Relaxed structures: amorphous Y0.5Zr0.5O1.5N0.17 on 4H-SiC

The learned potential PET-MAD made the insulator by melting and quenching. DFT then relaxed each cell, the stacks only partly.

A periodic stack with two interfaces, and hydrogen caps where the channel is cut (C120H24N7O61Si120Y17Zr17), relaxed in r2SCAN:
366
Lattice="9.2284 5.328 0 -9.2284 5.328 0 0 0 44.4311" pbc="T T T"
Si -0.015 0.012 -0.003
Si -1.599 2.659 -0.001
Si -3.092 5.296 0.048
Si 6.153 5.305 0.014
Si -4.61 7.972 0.011
Si 4.597 7.995 0.036
C -0.017 1.786 0.592
C -4.641 4.436 0.647
C -1.551 4.427 0.637
C 1.53 4.433 0.58
C 4.613 4.413 0.643
C -6.175 7.087 0.577
C -3.081 7.09 0.613
C -0.009 7.084 0.607
C 3.058 7.087 0.59
C 6.119 7.091 0.648
C -1.528 9.764 0.619
C 1.516 9.757 0.61
Si -0.001 1.779 2.503
Si 3.07 1.772 2.499
Si -4.619 4.439 2.527
Si -1.538 4.438 2.513
Si 1.536 4.438 2.494
Si 4.614 4.434 2.517
Si -3.075 7.103 2.51
Si -0.001 7.098 2.497
Si 3.072 7.097 2.504
Si 6.146 7.103 2.52
Si -1.533 9.766 2.508
Si 1.532 9.765 2.509
C -1.538 0.888 3.142
C 1.538 0.888 3.142
C -6.152 3.552 3.142
C -3.076 3.552 3.142
C 0 3.552 3.142
C 3.076 3.552 3.142
C 6.152 3.552 3.142
C -4.614 6.216 3.142
C -1.538 6.216 3.142
C 1.538 6.216 3.142
C 4.614 6.216 3.142
C 0 8.88 3.142
Si -1.538 0.888 5.036
Si 1.538 0.888 5.036
Si -6.152 3.552 5.036
Si -3.076 3.552 5.036
Si 0 3.552 5.036
Si 3.076 3.552 5.036
Si 6.152 3.552 5.036
Si -4.614 6.216 5.036
Si -1.538 6.216 5.036
Si 1.538 6.216 5.036
Si 4.614 6.216 5.036
Si 0 8.88 5.036
C -3.076 1.776 5.666
C 0 1.776 5.666
C 3.076 1.776 5.666
C -7.69 4.44 5.666
C -4.614 4.44 5.666
C -1.538 4.44 5.666
C 1.538 4.44 5.666
C 4.614 4.44 5.666
C 7.69 4.44 5.666
C -3.076 7.104 5.666
C 0 7.104 5.666
C 3.076 7.104 5.666
Si -3.076 1.776 7.554
Si 0 1.776 7.554
Si 3.076 1.776 7.554
Si -7.69 4.44 7.554
Si -4.614 4.44 7.554
Si -1.538 4.44 7.554
Si 1.538 4.44 7.554
Si 4.614 4.44 7.554
Si 7.69 4.44 7.554
Si -3.076 7.104 7.554
Si 0 7.104 7.554
Si 3.076 7.104 7.554
C 0 0 8.178
C -4.614 2.664 8.178
C -1.538 2.664 8.178
C 1.538 2.664 8.178
C 4.614 2.664 8.178
C -6.152 5.328 8.178
C -3.076 5.328 8.178
C 0 5.328 8.178
C 3.076 5.328 8.178
C 6.152 5.328 8.178
C -1.538 7.992 8.178
C 1.538 7.992 8.178
Si 0 0 10.071
Si -4.614 2.664 10.071
Si -1.538 2.664 10.071
Si 1.538 2.664 10.071
Si 4.614 2.664 10.071
Si -6.152 5.328 10.071
Si -3.076 5.328 10.071
Si 0 5.328 10.071
Si 3.076 5.328 10.071
Si 6.152 5.328 10.071
Si -1.538 7.992 10.071
Si 1.538 7.992 10.071
C -3.076 1.776 10.702
C 0 1.776 10.702
C 3.076 1.776 10.702
C -7.69 4.44 10.702
C -4.614 4.44 10.702
C -1.538 4.44 10.702
C 1.538 4.44 10.702
C 4.614 4.44 10.702
C 7.69 4.44 10.702
C -3.076 7.104 10.702
C 0 7.104 10.702
C 3.076 7.104 10.702
H -3.076 1.776 11.772
H 0 1.776 11.772
H 3.076 1.776 11.772
H -7.69 4.44 11.772
H -4.614 4.44 11.772
H -1.538 4.44 11.772
H 1.538 4.44 11.772
H 4.614 4.44 11.772
H 7.69 4.44 11.772
H -3.076 7.104 11.772
H 0 7.104 11.772
H 3.076 7.104 11.772
H -3.076 1.776 15.632
H 0 1.776 15.632
H 3.076 1.776 15.632
H -7.69 4.44 15.632
H -4.614 4.44 15.632
H -1.538 4.44 15.632
H 1.538 4.44 15.632
H 4.614 4.44 15.632
H 7.69 4.44 15.632
H -3.076 7.104 15.632
H 0 7.104 15.632
H 3.076 7.104 15.632
C -3.076 1.776 16.702
C 0 1.776 16.702
C 3.076 1.776 16.702
C -7.69 4.44 16.702
C -4.614 4.44 16.702
C -1.538 4.44 16.702
C 1.538 4.44 16.702
C 4.614 4.44 16.702
C 7.69 4.44 16.702
C -3.076 7.104 16.702
C 0 7.104 16.702
C 3.076 7.104 16.702
Si 0 0 17.333
Si -4.614 2.664 17.333
Si -1.538 2.664 17.333
Si 1.538 2.664 17.333
Si 4.614 2.664 17.333
Si -6.152 5.328 17.333
Si -3.076 5.328 17.333
Si 0 5.328 17.333
Si 3.076 5.328 17.333
Si 6.152 5.328 17.333
Si -1.538 7.992 17.333
Si 1.538 7.992 17.333
C 0 0 19.227
C -4.614 2.664 19.227
C -1.538 2.664 19.227
C 1.538 2.664 19.227
C 4.614 2.664 19.227
C -6.152 5.328 19.227
C -3.076 5.328 19.227
C 0 5.328 19.227
C 3.076 5.328 19.227
C 6.152 5.328 19.227
C -1.538 7.992 19.227
C 1.538 7.992 19.227
Si -3.076 1.776 19.85
Si 0 1.776 19.85
Si 3.076 1.776 19.85
Si -7.69 4.44 19.85
Si -4.614 4.44 19.85
Si -1.538 4.44 19.85
Si 1.538 4.44 19.85
Si 4.614 4.44 19.85
Si 7.69 4.44 19.85
Si -3.076 7.104 19.85
Si 0 7.104 19.85
Si 3.076 7.104 19.85
C -3.076 1.776 21.738
C 0 1.776 21.738
C 3.076 1.776 21.738
C -7.69 4.44 21.738
C -4.614 4.44 21.738
C -1.538 4.44 21.738
C 1.538 4.44 21.738
C 4.614 4.44 21.738
C 7.69 4.44 21.738
C -3.076 7.104 21.738
C 0 7.104 21.738
C 3.076 7.104 21.738
Si -1.538 0.888 22.369
Si 1.538 0.888 22.369
Si -6.152 3.552 22.369
Si -3.076 3.552 22.369
Si 0 3.552 22.369
Si 3.076 3.552 22.369
Si 6.152 3.552 22.369
Si -4.614 6.216 22.369
Si -1.538 6.216 22.369
Si 1.538 6.216 22.369
Si 4.614 6.216 22.369
Si 0 8.88 22.369
C -1.538 0.888 24.262
C 1.538 0.888 24.262
C -6.152 3.552 24.262
C -3.076 3.552 24.262
C 0 3.552 24.262
C 3.076 3.552 24.262
C 6.152 3.552 24.262
C -4.614 6.216 24.262
C -1.538 6.216 24.262
C 1.538 6.216 24.262
C 4.614 6.216 24.262
C 0 8.88 24.262
Si -3.07 1.774 24.885
Si 0.005 1.78 24.912
Si -7.685 4.444 24.935
Si -4.614 4.442 24.899
Si -1.53 4.435 24.858
Si 1.536 4.43 24.889
Si 4.619 4.444 24.893
Si 7.692 4.447 24.893
Si -6.15 7.097 24.917
Si -3.078 7.11 24.874
Si -0.002 7.108 24.893
Si 3.074 7.103 24.902
C -1.509 4.442 26.709
C -3.076 7.13 26.748
C -3.053 1.782 26.769
C 0.013 1.793 26.819
C -4.586 4.445 26.808
C 1.536 4.418 26.777
C 4.632 4.46 26.79
C 7.699 4.47 26.782
C -6.129 7.096 26.822
C -0.013 7.114 26.786
C 3.077 7.101 26.819
C -7.671 4.454 26.866
Si -3.009 5.351 27.3
Si 0.001 0.024 27.444
Si -4.575 2.656 27.352
Si -1.532 2.706 27.416
Si 4.627 2.687 27.406
Si -0.001 5.324 27.357
Si 3.064 5.288 27.376
Si 6.17 5.357 27.431
Si -1.553 8.03 27.368
Si 1.57 2.641 27.465
Si 1.506 7.987 27.479
Si -6.1 5.334 27.564
O -2.8 5.382 28.918
O -1.607 2.778 29.042
O 4.66 2.808 29.045
O 2.961 5.222 29.03
O -0.037 5.312 29.002
O 4.699 7.933 29.035
O -1.661 8.099 29.015
O -0.061 0.079 29.098
O 1.676 2.629 29.12
O 6.226 5.403 29.098
N 1.484 7.913 29.207
N -5.964 5.323 29.299
Zr 3.098 7.075 30.003
Y -4.072 4.419 30.259
Y -1.385 6.436 30.301
Y -1.455 1.198 30.419
Y 1.305 4.34 30.441
Y 6.079 3.683 30.465
Y -7.709 4.499 30.463
Y -5.81 7.213 30.637
O -3.548 6.478 31.15
O 2.741 5.697 31.591
N 2.894 8.335 31.641
O -0.014 0.075 31.923
O -0.598 2.644 31.902
O 1.988 2.963 31.947
O -1.389 8.211 31.87
O -0.092 5.497 31.951
O 6.457 5.384 32.113
O 4.647 3.32 32.183
O -6.577 5.805 32.317
O -3.074 4.034 32.36
Zr 0.945 1.649 32.947
Y 1.386 7.107 32.909
Zr -1.149 4.194 33.111
Y 4.312 5.295 33.057
Zr -1.306 9.663 33.241
Y -5.156 3.863 33.319
Y -3.575 6.967 33.291
O 2.367 5.806 34.32
O -1.751 5.878 34.266
O 4.745 7.17 34.351
O 0.01 8.294 34.376
N 0.242 3.26 34.487
O -2.626 8.645 34.491
O -0.007 0.303 34.631
O -4.595 5.531 34.628
O 2.529 8.592 34.724
Zr 1.355 4.715 35.721
Zr -1.34 7.286 35.694
Zr 1.087 9.472 35.865
Zr 3.56 7.097 36.024
Y -0.274 1.867 36.286
Y -3.884 4.759 36.457
N 0.085 6.007 36.633
N 3.143 5.22 36.848
O -2.813 6.626 36.905
O -7.863 5.838 37.045
O -0.487 8.804 37.121
O -4.272 2.586 37.237
O -1.92 3.64 37.161
O 2.218 8.343 37.205
O 0.981 3.434 37.407
O 7.534 6.18 37.641
O -5.002 5.773 38.022
Zr -0.567 4.669 38.305
Y 0.769 7.418 38.473
Zr -2.776 2.332 38.693
Zr 2.738 4.338 38.66
Zr -3.438 6.986 38.829
Zr -6.856 5.994 38.892
O -2.933 8.873 39.048
Zr 7.891 4.74 39.056
O -1.44 6.312 39.2
O 1.164 5.383 39.312
N 2.859 2.459 39.704
O -1.167 3.301 39.687
O 0.474 0.479 39.924
O 6.916 6.148 40.149
O -0.056 8.628 40.111
O -4.036 2.935 40.202
O 3.826 4.923 40.239
O -6.434 4.496 40.275
O -3.69 5.972 40.514
Y -0.349 2.043 41.374
Zr -4.623 4.445 41.504
Y 5.018 6.328 41.493
Zr 1.15 9.553 41.517
Zr 3.201 3.437 41.648
Y -1.568 6.286 41.572
O 0.081 0.119 42.74
O 1.534 2.714 42.675
O -6.202 5.153 42.746
O -0.127 5.275 42.747
O -1.693 2.616 42.814
O 4.538 2.622 42.777
O -4.664 2.761 42.807
O -3.152 5.218 42.83
O 3.21 5.205 42.765
O 6.16 5.288 42.844
O -1.536 7.966 42.783
O 1.481 8.073 42.757
Si 1.516 2.667 44.392
Si -6.175 5.295 44.416
Si -0.027 5.308 44.37
Si 3.09 5.3 44.422
Si -1.54 7.992 44.402
Si 1.51 7.971 44.413

A periodic stack with two interfaces, and hydrogen caps where the channel is cut (C120H24N7O61Si120Y17Zr17), relaxed in r2SCAN:
366
Lattice="9.2284 5.328 0 -9.2284 5.328 0 0 0 44.6538" pbc="T T T"
Si -1.505 2.664 0.017
Si -9.193 5.328 0
Si -6.136 5.293 0.03
Si 3.07 5.324 0.001
Si 1.582 7.948 0.036
Si 4.628 7.972 -0.001
Si -0.029 5.367 0.052
C -3.054 7.097 0.537
C -3.054 1.764 0.586
C 0.026 1.774 0.63
C 3.083 1.781 0.56
C -4.608 4.419 0.645
C -1.551 4.437 0.627
C 1.524 4.439 0.596
C 4.621 4.434 0.599
C 7.692 4.464 0.57
C 1.551 9.753 0.636
C 0.01 7.116 0.653
C 3.115 7.076 0.652
Si 0.007 1.774 2.515
Si 3.076 1.779 2.493
Si -4.612 4.435 2.52
Si -1.546 4.44 2.515
Si 1.536 4.439 2.506
Si 4.621 4.439 2.501
Si 7.688 4.443 2.482
Si -3.069 7.103 2.471
Si -0.003 7.108 2.516
Si 3.085 7.096 2.522
Si 6.157 7.097 2.498
Si 1.538 9.764 2.516
C -1.538 0.888 3.142
C 1.538 0.888 3.142
C -6.152 3.552 3.142
C -3.076 3.552 3.142
C 0 3.552 3.142
C 3.076 3.552 3.142
C 6.152 3.552 3.142
C -4.614 6.216 3.142
C -1.538 6.216 3.142
C 1.538 6.216 3.142
C 4.614 6.216 3.142
C 0 8.88 3.142
Si -1.538 0.888 5.036
Si 1.538 0.888 5.036
Si -6.152 3.552 5.036
Si -3.076 3.552 5.036
Si 0 3.552 5.036
Si 3.076 3.552 5.036
Si 6.152 3.552 5.036
Si -4.614 6.216 5.036
Si -1.538 6.216 5.036
Si 1.538 6.216 5.036
Si 4.614 6.216 5.036
Si 0 8.88 5.036
C -3.076 1.776 5.666
C 0 1.776 5.666
C 3.076 1.776 5.666
C -7.69 4.44 5.666
C -4.614 4.44 5.666
C -1.538 4.44 5.666
C 1.538 4.44 5.666
C 4.614 4.44 5.666
C 7.69 4.44 5.666
C -3.076 7.104 5.666
C 0 7.104 5.666
C 3.076 7.104 5.666
Si -3.076 1.776 7.554
Si 0 1.776 7.554
Si 3.076 1.776 7.554
Si -7.69 4.44 7.554
Si -4.614 4.44 7.554
Si -1.538 4.44 7.554
Si 1.538 4.44 7.554
Si 4.614 4.44 7.554
Si 7.69 4.44 7.554
Si -3.076 7.104 7.554
Si 0 7.104 7.554
Si 3.076 7.104 7.554
C 0 0 8.178
C -4.614 2.664 8.178
C -1.538 2.664 8.178
C 1.538 2.664 8.178
C 4.614 2.664 8.178
C -6.152 5.328 8.178
C -3.076 5.328 8.178
C 0 5.328 8.178
C 3.076 5.328 8.178
C 6.152 5.328 8.178
C -1.538 7.992 8.178
C 1.538 7.992 8.178
Si 0 0 10.071
Si -4.614 2.664 10.071
Si -1.538 2.664 10.071
Si 1.538 2.664 10.071
Si 4.614 2.664 10.071
Si -6.152 5.328 10.071
Si -3.076 5.328 10.071
Si 0 5.328 10.071
Si 3.076 5.328 10.071
Si 6.152 5.328 10.071
Si -1.538 7.992 10.071
Si 1.538 7.992 10.071
C -3.076 1.776 10.702
C 0 1.776 10.702
C 3.076 1.776 10.702
C -7.69 4.44 10.702
C -4.614 4.44 10.702
C -1.538 4.44 10.702
C 1.538 4.44 10.702
C 4.614 4.44 10.702
C 7.69 4.44 10.702
C -3.076 7.104 10.702
C 0 7.104 10.702
C 3.076 7.104 10.702
H -3.076 1.776 11.772
H 0 1.776 11.772
H 3.076 1.776 11.772
H -7.69 4.44 11.772
H -4.614 4.44 11.772
H -1.538 4.44 11.772
H 1.538 4.44 11.772
H 4.614 4.44 11.772
H 7.69 4.44 11.772
H -3.076 7.104 11.772
H 0 7.104 11.772
H 3.076 7.104 11.772
H -3.076 1.776 15.632
H 0 1.776 15.632
H 3.076 1.776 15.632
H -7.69 4.44 15.632
H -4.614 4.44 15.632
H -1.538 4.44 15.632
H 1.538 4.44 15.632
H 4.614 4.44 15.632
H 7.69 4.44 15.632
H -3.076 7.104 15.632
H 0 7.104 15.632
H 3.076 7.104 15.632
C -3.076 1.776 16.702
C 0 1.776 16.702
C 3.076 1.776 16.702
C -7.69 4.44 16.702
C -4.614 4.44 16.702
C -1.538 4.44 16.702
C 1.538 4.44 16.702
C 4.614 4.44 16.702
C 7.69 4.44 16.702
C -3.076 7.104 16.702
C 0 7.104 16.702
C 3.076 7.104 16.702
Si 0 0 17.333
Si -4.614 2.664 17.333
Si -1.538 2.664 17.333
Si 1.538 2.664 17.333
Si 4.614 2.664 17.333
Si -6.152 5.328 17.333
Si -3.076 5.328 17.333
Si 0 5.328 17.333
Si 3.076 5.328 17.333
Si 6.152 5.328 17.333
Si -1.538 7.992 17.333
Si 1.538 7.992 17.333
C 0 0 19.227
C -4.614 2.664 19.227
C -1.538 2.664 19.227
C 1.538 2.664 19.227
C 4.614 2.664 19.227
C -6.152 5.328 19.227
C -3.076 5.328 19.227
C 0 5.328 19.227
C 3.076 5.328 19.227
C 6.152 5.328 19.227
C -1.538 7.992 19.227
C 1.538 7.992 19.227
Si -3.076 1.776 19.85
Si 0 1.776 19.85
Si 3.076 1.776 19.85
Si -7.69 4.44 19.85
Si -4.614 4.44 19.85
Si -1.538 4.44 19.85
Si 1.538 4.44 19.85
Si 4.614 4.44 19.85
Si 7.69 4.44 19.85
Si -3.076 7.104 19.85
Si 0 7.104 19.85
Si 3.076 7.104 19.85
C -3.076 1.776 21.738
C 0 1.776 21.738
C 3.076 1.776 21.738
C -7.69 4.44 21.738
C -4.614 4.44 21.738
C -1.538 4.44 21.738
C 1.538 4.44 21.738
C 4.614 4.44 21.738
C 7.69 4.44 21.738
C -3.076 7.104 21.738
C 0 7.104 21.738
C 3.076 7.104 21.738
Si -1.538 0.888 22.369
Si 1.538 0.888 22.369
Si -6.152 3.552 22.369
Si -3.076 3.552 22.369
Si 0 3.552 22.369
Si 3.076 3.552 22.369
Si 6.152 3.552 22.369
Si -4.614 6.216 22.369
Si -1.538 6.216 22.369
Si 1.538 6.216 22.369
Si 4.614 6.216 22.369
Si 0 8.88 22.369
C -1.538 0.888 24.262
C 1.538 0.888 24.262
C -6.152 3.552 24.262
C -3.076 3.552 24.262
C 0 3.552 24.262
C 3.076 3.552 24.262
C 6.152 3.552 24.262
C -4.614 6.216 24.262
C -1.538 6.216 24.262
C 1.538 6.216 24.262
C 4.614 6.216 24.262
C 0 8.88 24.262
Si -3.08 1.778 24.883
Si 0 1.776 24.916
Si 3.065 1.78 24.914
Si -4.615 4.44 24.937
Si -1.539 4.441 24.906
Si 1.538 4.436 24.899
Si 4.606 4.435 24.865
Si -3.077 7.103 24.877
Si 0.006 7.112 24.891
Si 3.074 7.098 24.887
Si -1.534 9.767 24.876
Si 1.535 9.765 24.919
C 4.588 4.424 26.727
C -0.02 1.776 26.843
C 3.047 1.799 26.825
C -1.537 4.449 26.816
C 1.528 4.446 26.793
C 7.683 4.438 26.751
C -3.082 7.11 26.759
C 0.008 7.136 26.775
C 3.071 7.083 26.773
C 6.132 7.099 26.759
C 1.526 9.761 26.836
C -4.621 4.442 26.91
Si 6.119 5.302 27.33
Si -1.59 2.657 27.42
Si 4.615 2.669 27.36
Si 3.077 5.312 27.377
Si 9.193 5.308 27.421
Si -3.044 5.373 27.448
Si 0.015 5.38 27.401
Si 4.594 7.928 27.428
Si -1.548 7.999 27.359
Si 1.5 2.7 27.512
Si -6.204 5.369 27.51
Si 1.57 7.968 27.461
O 6.044 5.23 28.913
O 0.059 5.491 29.015
O -4.559 8.021 29.032
O -1.595 7.979 29.003
O -1.695 2.643 29.08
O 3.139 5.24 29.056
O 9.119 5.27 29.114
O -2.989 5.537 29.118
O 4.51 7.793 29.081
O 1.691 7.863 29.105
N -6.338 5.468 29.233
N 1.437 2.787 29.294
Y -4.64 4.401 30.125
Zr 3.18 3.521 30.254
Y -0.447 3.96 30.293
Zr 1.366 0.807 30.377
Y 7.172 6.041 30.413
Zr -2.932 7.378 30.506
Y 0.07 8.288 30.488
Zr 3.369 6.76 30.697
O -2.186 9.265 31.369
O -0.376 1.864 31.507
O 5.3 6.416 31.489
O -1.276 6.668 31.489
O 4.708 2.885 31.559
O 3.577 8.535 31.62
O 3.151 4.954 31.67
O -3.957 5.788 31.711
O 0.925 9.965 31.67
O 2.319 1.964 31.957
O 1.371 7.075 31.964
O 0.115 4.347 32.46
Y 5.349 4.631 32.715
Zr -5.159 6.726 32.967
Zr -0.152 6.279 33.202
Y 2.09 8.867 33.172
Zr 0.409 2.59 33.257
O -6.045 5.353 34.156
O -4.323 8.073 34.275
O 0.081 8.08 34.283
O -1.962 6.196 34.384
O 6.674 5.013 34.513
N -1.044 2.618 34.777
O 1.727 2.584 34.856
O 0.604 5.431 35.03
O 2.73 7.888 35.055
Y -1.897 8.279 35.326
Zr -1.976 4.41 35.437
O -3.695 3.677 35.597
Zr 7.129 6.251 36.005
Y 3.595 2.642 36.093
Y -5.624 4.341 36.108
Zr 1.238 7.049 36.088
Zr 0.375 2.849 36.499
O -0.575 7.497 36.933
O -0.221 1.031 36.964
O 7.237 4.49 37.132
O -4.956 6.228 37.081
N -1.229 3.986 37.376
O 5.827 6.824 37.414
O 2 8.982 37.523
O 1.985 2.97 37.637
O 4.554 3.683 37.708
O 1.85 6.064 37.762
Y 0.04 9.808 38.398
Zr 5.612 5.067 38.753
Y -0.485 6.118 38.785
Zr -2.407 2.831 38.922
Y -4.342 7.112 39.042
Zr 2.4 4.402 39.105
Y 2.76 7.741 39.286
O 7.107 6.197 39.557
O -2.396 6.384 39.645
O 0.433 7.981 39.633
O -4.162 3.317 39.716
N 3.953 5.678 39.872
N 0.811 4.881 40.17
O 5.854 3.65 40.273
O -8.816 5.532 40.361
O 3.117 3.027 40.467
O -1.288 3.074 40.533
O -4.878 6.016 40.789
O -6.561 3.874 40.852
Y -6.982 6.382 41.442
Y -1.471 0.94 41.665
Zr -4.732 4.127 41.665
Zr 4.335 4.486 41.688
Y 0.484 8.776 41.746
Zr 0.116 3.927 41.83
Y -2.835 7.063 41.781
N -1.338 8.116 42.844
O 1.456 2.693 42.905
O 4.666 2.761 42.927
O -3.214 5.205 42.949
O 6.019 5.351 42.875
O -4.551 2.691 43.014
O -1.349 2.67 43.028
O -6.062 5.246 43.046
O 3.092 5.212 43.009
O -9.091 5.394 42.992
O -0.151 5.372 43.059
O 1.705 7.851 43.106
Si -1.47 8.024 44.527
Si 1.531 2.666 44.617
Si -3.095 5.29 44.619
Si 6.139 5.325 44.577
Si -4.593 7.999 44.604
